Relaxed surfaces of Cd2RbAlTe4 (I-42m)

Miller indices refer to the conventional cell with roughly a = 7.5 Å, c = 9.9 Å. A slab's termination, or an adsorbate's site, needn't be the most stable one. Unless it was free, the lattice is the bulk crystal's, which may come from another functional.

A (101) slab (6 Al, 12 Cd, 6 Rb and 24 Te atoms), relaxed in r2SCAN+rVV10 with the first 22 atoms held:
48
Lattice="7.1843 0 0 -0.8116 12.8781 0 0 0 33.7241" pbc="T T F"
Te 2.487 3.361 12.997
Te 5.674 9.8 12.997
Rb 6.373 3.957 13.891
Rb 2.375 10.396 13.891
Te 5.443 0.736 14.785
Te 1.445 7.175 14.785
Cd 2.781 1.726 15.377
Cd 5.967 8.166 15.377
Te 4.933 5.706 16.519
Te 0.935 12.146 16.519
Al 2.375 5.935 16.862
Al 5.561 12.374 16.862
Te 1.445 3.541 17.205
Te 4.632 9.98 17.205
Cd 5.967 3.705 18.347
Cd 1.969 10.144 18.347
Te 5.674 0.879 18.939
Te 1.676 7.318 18.939
Rb 2.375 1.474 19.833
Rb 5.561 7.914 19.833
Te 4.632 4.693 20.727
Te 0.634 11.132 20.727
Rb 0.766 0.301 7.985
Te 2.365 3.537 8.878
Te 5.568 10.03 8.9
Cd 0.089 4.111 10.302
Cd 3.278 10.384 10.348
Te 1.807 7.974 10.382
Te 5.806 1.643 10.521
Al 3.246 2.09 10.843
Al 6.473 8.526 10.825
Te 5.483 6.109 11.138
Te 1.529 12.506 11.168
Cd 2.78 6.178 12.357
Cd 5.978 12.59 12.375
Cd 5.151 12.099 21.307
Cd 2.026 5.692 21.437
Te 0.823 3.223 22.561
Te 4.054 9.635 22.557
Al 5.419 3.487 22.926
Al 1.432 9.848 22.867
Te 4.735 0.963 23.215
Cd 1.899 0.797 23.442
Cd 5.159 7.102 23.395
Te 0.789 7.374 23.366
Te 4.311 4.913 24.761
Te 0.625 11.354 24.869
Rb 4.244 11.318 25.747

A (100) slab (4 Al, 8 Cd, 4 Rb and 16 Te atoms), relaxed in r2SCAN+rVV10 with the first 12 atoms held:
32
Lattice="7.5793 0 0 0 9.5691 0 0 0 30.3561" pbc="T T F"
Al 3.79 0 13.283
Cd 0 2.392 13.283
Rb 3.79 4.785 13.283
Cd 0 7.177 13.283
Te 2.246 1.396 14.827
Te 5.333 8.173 14.827
Te 6.036 3.389 15.529
Te 1.544 6.18 15.529
Rb 0 0 17.073
Cd 3.79 2.392 17.073
Al 0 4.785 17.073
Cd 3.79 7.177 17.073
Te 5.899 3.391 7.804
Te 1.68 6.178 7.804
Rb 0 0 8.864
Al 0 4.785 9.207
Cd 4.251 3.117 9.961
Cd 3.328 6.452 9.961
Te 1.552 3.392 10.901
Te 6.027 6.177 10.901
Te 5.509 1.218 11.717
Te 2.07 8.351 11.717
Te 1.72 3.566 18.639
Te 5.86 6.003 18.639
Te 5.342 1.392 19.456
Te 2.237 8.177 19.456
Cd 0.462 1.668 20.395
Cd 7.117 7.901 20.395
Al 3.79 0 21.149
Rb 3.79 4.785 21.492
Te 2.11 1.394 22.552
Te 5.47 8.175 22.552

A (101) slab (3 Al, 6 Cd, 3 Rb and 12 Te atoms), relaxed in r2SCAN+rVV10 with the first 10 atoms held:
24
Lattice="7.5793 0 0 3.7896 6.1036 0 0 0 32.8301" pbc="T T F"
Te 6.036 3.886 12.997
Rb 3.79 1.398 13.891
Te 9.825 5.013 14.785
Cd 7.579 3.273 15.377
Te 1.544 1.097 16.519
Al 3.79 5.148 16.862
Te 5.333 3.096 17.205
Cd 3.79 0.92 18.347
Te 9.825 5.284 18.939
Rb 7.579 2.795 19.833
Rb 7.903 0.773 8.068
Te 6.014 3.868 8.797
Te 9.329 5.919 10.519
Cd 4.392 2.453 10.576
Al 7.618 3.972 10.889
Te 1.633 1.882 11.143
Cd 3.806 5.725 12.553
Te 2.46 0.33 20.931
Te 9.641 4.345 22.706
Al 4.183 0.238 22.923
Te 5.909 2.176 22.911
Cd 4.802 4.728 23.059
Cd 8.608 1.964 23.623
Te 2.511 0.08 24.971

A (001) slab (3 Al, 6 Cd, 3 Rb and 12 Te atoms), relaxed in r2SCAN+rVV10 with the first 10 atoms held:
24
Lattice="7.5793 0 0 0 7.5793 0 0 0 30.2537" pbc="T T F"
Cd 3.79 0 12.735
Cd 0 3.79 12.735
Te 1.544 1.544 13.731
Te 6.036 6.036 13.731
Al 0 0 15.127
Rb 3.79 3.79 15.127
Te 6.036 1.544 16.523
Te 1.544 6.036 16.523
Cd 3.79 0 17.519
Cd 0 3.79 17.519
Te 2.186 2.291 8.799
Te 5.394 5.288 8.799
Cd 0 3.79 9.158
Al 3.79 3.79 10.2
Rb 0 0 10.471
Te 5.307 2.274 11.713
Te 2.272 5.306 11.713
Te 2.272 2.274 18.541
Te 5.307 5.306 18.541
Rb 0 0 19.783
Al 3.79 3.79 20.054
Cd 0 3.79 21.095
Te 5.394 2.291 21.454
Te 2.186 5.288 21.454
